Relaxed structures from a DFT study of HfCp(NMe2)3 adsorbed on bare CoSi2(111), ending in a Si-Co-Si trilayer

They can include metastable forms and reference structures, such as a clean host or a free molecule. Learned potentials proposed many of the starting structures, and made any amorphous part.

A slab (C11Co27H23HfN3Si54), relaxed in r2SCAN+rVV10 with the first 27 atoms held:
119
Lattice="11.2586 0 0 -5.6293 9.7502 0 0 0 32" pbc="T T F"
Si 0 0 5
Si 3.753 0 5
Si 7.506 0 5
Si -1.876 3.25 5
Si 1.876 3.25 5
Si 5.629 3.25 5
Si -3.753 6.5 5
Si 0 6.5 5
Si 3.753 6.5 5
Co 0 2.167 5.766
Co 3.753 2.167 5.766
Co 7.506 2.167 5.766
Co -1.876 5.417 5.766
Co 1.876 5.417 5.766
Co 5.629 5.417 5.766
Co -3.753 8.667 5.766
Co 0 8.667 5.766
Co 3.753 8.667 5.766
Si 1.876 1.083 6.532
Si 5.629 1.083 6.532
Si 9.382 1.083 6.532
Si 0 4.333 6.532
Si 3.753 4.333 6.532
Si 7.506 4.333 6.532
Si -1.876 7.583 6.532
Si 1.876 7.583 6.532
Si 5.629 7.583 6.532
Si 0.006 2.168 8.038
Si 3.735 2.173 8.044
Si 7.524 2.173 8.046
Si -1.867 5.409 8.042
Si 1.878 5.408 8.039
Si 5.628 5.419 8.048
Si -3.758 8.663 8.048
Si 0.007 8.651 8.046
Si 3.767 8.661 8.046
Co 5.631 1.085 8.811
Co 9.402 1.078 8.845
Co 0.008 4.327 8.836
Co 3.75 4.336 8.845
Co 7.512 4.338 8.843
Co -1.874 7.576 8.84
Co 1.893 7.571 8.847
Co 5.632 7.58 8.844
Co 1.866 1.077 8.851
Si -1.88 9.745 9.539
Si 1.888 9.746 9.516
Si -1.866 3.247 9.614
Si 1.879 3.246 9.63
Si 5.631 3.258 9.556
Si -3.751 6.5 9.61
Si 0.008 6.49 9.608
Si 3.767 6.494 9.638
Si 5.634 9.737 9.651
Si 5.63 1.089 11.082
Si 0.016 4.319 11.117
Si 3.756 4.353 11.145
Si 7.517 4.364 11.144
Si -1.888 7.559 11.142
Si 5.639 7.574 11.132
Si 1.841 1.06 11.156
Si 9.43 1.061 11.151
Si 1.926 7.543 11.153
Co 5.637 3.256 11.834
Co -1.877 9.745 11.808
Co 1.883 9.742 11.775
Co -1.867 3.238 11.9
Co 1.882 3.238 11.923
Co 0.017 6.492 11.893
Co 7.484 6.526 11.929
Co 3.813 6.502 11.972
Co 5.628 9.688 11.994
Si 3.766 2.158 12.437
Si 7.501 2.159 12.409
Si 0.003 8.675 12.395
Si -1.853 5.398 12.508
Si 0.006 2.166 12.564
Si 1.881 5.397 12.551
Si 5.658 5.411 12.684
Si -3.741 8.672 12.678
Si 3.733 8.656 12.653
H 1.592 7.886 14.257
H 7.374 3.972 14.372
H -2.17 7.15 14.385
H 9.72 0.991 14.514
N 3.547 8.698 14.52
N 5.752 5.334 14.572
N -3.601 8.703 14.561
H 7.993 0.681 14.718
H 2.875 0.883 14.66
H 1.121 0.851 14.849
H 4.868 3.431 14.764
H 3.712 4.766 14.751
Hf 5.595 7.633 14.777
H -1.512 8.724 14.827
C 8.992 0.336 14.995
C 7.052 4.782 15.033
H 7.83 5.543 15.033
C 2.406 7.865 14.985
C -2.349 8.04 14.989
C 2.043 0.329 15.106
C 4.693 4.453 15.113
H 2.703 6.826 15.119
H 2.016 8.247 15.928
H 6.945 4.373 16.037
H -2.367 7.751 16.039
H 9.105 0.413 16.076
H 2.174 0.316 16.188
H 4.715 4.457 16.203
H 0.006 0.254 17.047
C 4.385 8.171 17.136
C 5.567 8.928 17.072
H 4.007 6.004 17.229
C 6.129 6.718 17.2
C 4.715 6.813 17.166
C -4.614 8.019 17.161
H -3.577 8.285 17.241
H 3.388 8.564 17.172
H 6.71 5.82 17.308

A slab (C11Co27H23HfN3Si54), relaxed in r2SCAN+rVV10 with the first 27 atoms held:
119
Lattice="11.2586 0 0 -5.6293 9.7502 0 0 0 32" pbc="T T F"
Si 0 0 5
Si 3.753 0 5
Si 7.506 0 5
Si -1.876 3.25 5
Si 1.876 3.25 5
Si 5.629 3.25 5
Si -3.753 6.5 5
Si 0 6.5 5
Si 3.753 6.5 5
Co 0 2.167 5.766
Co 3.753 2.167 5.766
Co 7.506 2.167 5.766
Co -1.876 5.417 5.766
Co 1.876 5.417 5.766
Co 5.629 5.417 5.766
Co -3.753 8.667 5.766
Co 0 8.667 5.766
Co 3.753 8.667 5.766
Si 1.876 1.083 6.532
Si 5.629 1.083 6.532
Si 9.382 1.083 6.532
Si 0 4.333 6.532
Si 3.753 4.333 6.532
Si 7.506 4.333 6.532
Si -1.876 7.583 6.532
Si 1.876 7.583 6.532
Si 5.629 7.583 6.532
Si 0.011 2.179 8.04
Si 3.747 2.164 8.039
Si 7.51 2.165 8.04
Si -1.869 5.415 8.049
Si 5.631 5.418 8.039
Si -3.739 8.658 8.039
Si -0.004 8.66 8.048
Si 3.748 8.655 8.041
Si 1.878 5.415 8.052
Co 1.88 1.074 8.825
Co 5.624 1.083 8.84
Co 9.397 1.082 8.819
Co 3.758 4.334 8.838
Co 7.511 4.327 8.841
Co 5.63 7.583 8.822
Co 0.007 4.35 8.865
Co -1.855 7.569 8.864
Co 1.861 7.571 8.871
Si 7.51 0.004 9.509
Si -3.748 6.497 9.546
Si 1.882 3.245 9.563
Si 5.631 3.248 9.616
Si -1.869 3.252 9.583
Si 3.753 6.495 9.598
Si -5.621 9.745 9.599
Si -1.872 9.74 9.602
Si 0 6.493 9.717
Si 1.895 1.07 11.1
Si 5.616 1.078 11.139
Si 9.4 1.091 11.093
Si 3.764 4.325 11.133
Si 7.512 4.324 11.14
Si 5.625 7.568 11.094
Si 0.015 4.371 11.185
Si 1.832 7.541 11.196
Si -1.84 7.55 11.181
Co 1.885 3.251 11.831
Co 7.507 6.493 11.81
Co 1.88 9.739 11.76
Co 5.633 3.242 11.913
Co -1.861 3.269 11.869
Co 3.721 6.48 11.892
Co -5.623 9.743 11.9
Co -1.857 9.72 11.896
Co -0.001 6.488 12.133
Si 7.516 2.149 12.448
Si 3.782 8.65 12.413
Si -0.002 2.15 12.456
Si 3.744 2.154 12.501
Si 5.625 5.42 12.482
Si -3.753 8.677 12.468
Si -1.895 5.431 12.681
Si 1.867 5.388 12.717
Si 0.017 8.664 12.668
H 7.69 0.071 14.399
H 1.943 3.116 14.532
H 7.277 6.331 14.522
N -2.03 5.499 14.614
H 2.282 8.092 14.566
N 0.253 8.726 14.584
H 5.391 1.024 14.732
H -1.772 3.398 14.749
N 1.825 5.232 14.662
H 7.815 3.938 14.757
H 3.869 4.72 14.766
H -2.716 7.509 14.804
H 0.329 3.717 14.852
Hf -0.017 6.509 14.948
C 1.68 8.938 14.918
H 3.546 6.434 15.01
H -1.6 9.677 14.952
C 1.388 3.88 15.082
C 8.819 4.172 15.126
C -3.04 6.492 15.054
C 5.085 0.07 15.176
C 3.177 5.434 15.226
H 1.831 9.058 15.988
H -3.209 6.421 16.127
H 1.555 3.755 16.15
H 8.808 4.15 16.215
H 5.235 0.121 16.255
H 3.164 5.256 16.303
H -1.839 8.102 17.22
C -1.023 7.398 17.264
C 0.346 7.715 17.341
H -2.045 5.44 17.424
C 0.16 5.45 17.419
C -1.129 5.997 17.355
C 1.084 6.524 17.401
H 0.754 8.706 17.406
H 0.382 4.405 17.55
H 2.155 6.46 17.498

A slab (C11Co27H23HfN3Si54), relaxed in rev-vdW-DF2 with the first 27 atoms held:
119
Lattice="11.3464 0 0 -5.6732 9.8263 0 0 0 32.2496" pbc="T T F"
Si 0 0 5.039
Si 3.782 0 5.039
Si 7.564 0 5.039
Si -1.891 3.275 5.039
Si 1.891 3.275 5.039
Si 5.673 3.275 5.039
Si -3.782 6.551 5.039
Si 0 6.551 5.039
Si 3.782 6.551 5.039
Co 0 2.184 5.811
Co 3.782 2.184 5.811
Co 7.565 2.184 5.811
Co -1.891 5.459 5.811
Co 1.891 5.459 5.811
Co 5.673 5.459 5.811
Co -3.782 8.735 5.811
Co 0 8.735 5.811
Co 3.782 8.735 5.811
Si 1.891 1.091 6.583
Si 5.673 1.091 6.583
Si 9.455 1.091 6.583
Si 0 4.367 6.583
Si 3.782 4.367 6.583
Si 7.564 4.367 6.583
Si -1.891 7.642 6.583
Si 1.891 7.642 6.583
Si 5.673 7.642 6.583
Si 0.006 2.188 8.099
Si 3.763 2.191 8.107
Si 7.585 2.192 8.109
Si 1.891 5.45 8.101
Si -1.881 5.451 8.104
Si 5.673 5.46 8.113
Si -3.786 8.731 8.111
Si 0.006 8.719 8.109
Si 3.796 8.729 8.111
Co 1.878 1.086 8.923
Co 5.675 1.097 8.878
Co 9.478 1.087 8.918
Co 0.008 4.361 8.907
Co 3.778 4.371 8.915
Co 7.572 4.373 8.914
Co -1.889 7.633 8.911
Co 1.908 7.629 8.917
Co 5.677 7.64 8.912
Si 5.676 3.285 9.642
Si -1.894 9.822 9.618
Si 1.901 9.823 9.596
Si -1.88 3.273 9.699
Si 1.893 3.272 9.713
Si 0.008 6.541 9.692
Si 3.795 6.545 9.721
Si -3.779 6.55 9.7
Si -5.667 9.814 9.74
Si 1.853 1.072 11.248
Si 5.675 1.103 11.172
Si 9.509 1.072 11.245
Si 0.015 4.355 11.209
Si 3.781 4.391 11.235
Si 7.579 4.401 11.234
Si -1.904 7.616 11.234
Si 1.941 7.602 11.244
Si 5.682 7.636 11.214
Co 5.68 3.293 11.938
Co -1.893 9.823 11.901
Co 1.902 9.821 11.869
Co -1.879 3.265 12.003
Co 1.895 3.265 12.022
Co 0.015 6.544 11.993
Co 7.533 6.582 12.042
Co 3.848 6.559 12.075
Co 5.675 9.757 12.107
Si 7.556 2.178 12.544
Si 0.004 8.748 12.523
Si 3.8 2.178 12.572
Si -1.871 5.442 12.646
Si 0.007 2.182 12.701
Si 1.895 5.443 12.682
Si 5.698 5.46 12.816
Si -3.765 8.741 12.801
Si 3.762 8.725 12.778
H 1.532 8.209 14.499
H 9.833 0.997 14.645
H 7.292 3.896 14.556
H -2.259 7.135 14.569
N 5.774 5.386 14.721
N -3.607 8.776 14.696
N 3.579 8.778 14.661
H 8.081 0.711 14.817
H 2.994 0.855 14.791
H 1.219 0.893 14.935
H 4.798 3.511 14.88
H 3.7 4.912 14.898
Hf 5.654 7.711 14.915
H -1.496 8.713 14.852
H 2.618 6.902 15.015
C 9.079 0.352 15.119
H 7.884 5.482 15.102
C 2.416 7.976 15.118
C -2.364 8.084 15.113
C 2.122 0.336 15.225
C 7.051 4.775 15.18
C 4.674 4.543 15.251
H 9.168 0.445 16.209
H 6.956 4.43 16.219
H -2.333 7.88 16.192
H 2.159 8.198 16.162
H 2.226 0.337 16.319
H 4.697 4.523 16.349
H 0.063 0.294 17.185
C 5.655 9.037 17.211
C 6.19 6.81 17.337
C 4.77 6.924 17.313
C -4.622 8.11 17.295
C 4.459 8.293 17.287
H 3.463 8.708 17.345
H 6.765 5.899 17.447
H 4.046 6.119 17.383
H -3.574 8.362 17.377

A slab (C11Co27H23HfN3Si54), relaxed in vdW-DF2 with the first 27 atoms held:
119
Lattice="11.6053 0 0 -5.8027 10.0505 0 0 0 32.9856" pbc="T T F"
Si 0 0 5.154
Si 3.869 0 5.154
Si 7.737 0 5.154
Si -1.934 3.35 5.154
Si 1.934 3.35 5.154
Si 5.802 3.35 5.154
Si -3.869 6.7 5.154
Si 0 6.7 5.154
Si 3.869 6.7 5.154
Co 0 2.234 5.944
Co 3.869 2.234 5.944
Co 7.737 2.234 5.944
Co -1.934 5.584 5.944
Co 1.934 5.584 5.944
Co 5.802 5.584 5.944
Co -3.869 8.934 5.944
Co 0 8.934 5.944
Co 3.869 8.934 5.944
Si 1.934 1.116 6.733
Si 5.802 1.116 6.733
Si 9.671 1.116 6.733
Si 0 4.466 6.733
Si 3.869 4.466 6.733
Si 7.737 4.466 6.733
Si -1.934 7.817 6.733
Si 1.934 7.817 6.733
Si 5.802 7.817 6.733
Si 0.004 2.238 8.283
Si 3.859 2.238 8.294
Si 7.759 2.242 8.294
Si -1.926 5.581 8.281
Si 1.935 5.581 8.284
Si 5.81 5.583 8.292
Si -3.864 8.933 8.29
Si 0.005 8.92 8.294
Si 3.875 8.934 8.292
Co 1.925 1.109 9.128
Co 5.811 1.118 9.09
Co 9.691 1.109 9.132
Co 0.004 4.467 9.11
Co 3.875 4.477 9.125
Co 7.746 4.481 9.128
Co -1.94 7.809 9.126
Co 1.951 7.809 9.127
Co 5.812 7.816 9.085
Si -1.923 3.351 9.922
Si 1.934 3.353 9.913
Si 5.81 3.354 9.882
Si 0.005 6.694 9.916
Si -1.93 10.049 9.872
Si 1.943 10.049 9.882
Si -3.864 6.702 9.967
Si 3.879 6.702 9.954
Si -5.797 10.044 9.971
Si 5.813 7.813 11.391
Si 1.897 1.097 11.518
Si 5.819 1.121 11.453
Si 9.729 1.099 11.524
Si 0.01 4.465 11.476
Si 3.871 4.513 11.515
Si 7.764 4.511 11.514
Si -1.957 7.786 11.516
Si 1.974 7.789 11.515
Co 3.876 0 12.211
Co 7.751 0 12.226
Co 5.815 3.365 12.228
Co -1.922 3.348 12.268
Co 1.943 3.348 12.255
Co 0.004 6.702 12.26
Co 3.972 6.757 12.364
Co 7.65 6.76 12.387
Co 5.81 9.928 12.394
Si 3.892 2.23 12.899
Si 7.726 2.235 12.921
Si 0.009 8.953 12.918
Si 0.01 2.223 12.985
Si -1.94 5.587 12.983
Si 1.937 5.591 12.963
Si 5.819 5.52 13.154
Si -3.785 8.973 13.153
Si 3.794 8.962 13.159
Hf 5.809 7.852 14.939
H 3.653 5.146 15.075
N 5.759 5.517 15.081
N -3.735 8.994 15.077
N 3.801 8.985 15.084
H 10.369 0.931 15.242
H 2.96 0.87 15.321
H -2.514 7.243 15.278
H 2.683 7.175 15.346
H 8.611 0.796 15.403
H 1.191 0.884 15.362
H 7.877 5.38 15.365
H 4.648 3.738 15.468
H -1.641 8.771 15.451
H 7.012 3.855 15.574
C 4.537 4.816 15.615
H 1.751 8.655 15.599
C 2.076 0.328 15.669
C 9.566 0.327 15.66
C -2.576 8.251 15.684
C 6.967 4.933 15.762
C 2.724 8.179 15.765
H 9.672 0.277 16.74
H 4.402 5.027 16.672
H 2.113 0.263 16.755
H 6.915 5.105 16.838
H 2.928 8.124 16.834
H -2.689 8.204 16.769
H 7.085 7.542 17.308
C 6.035 7.828 17.41
H 0.39 0.04 17.695
C 5.737 9.158 17.982
H 5.262 5.836 18.184
C 5.204 6.911 18.211
C 4.741 9.033 18.926
C 4.416 7.636 19.075
H 4.281 9.845 19.472
H 3.693 7.232 19.77
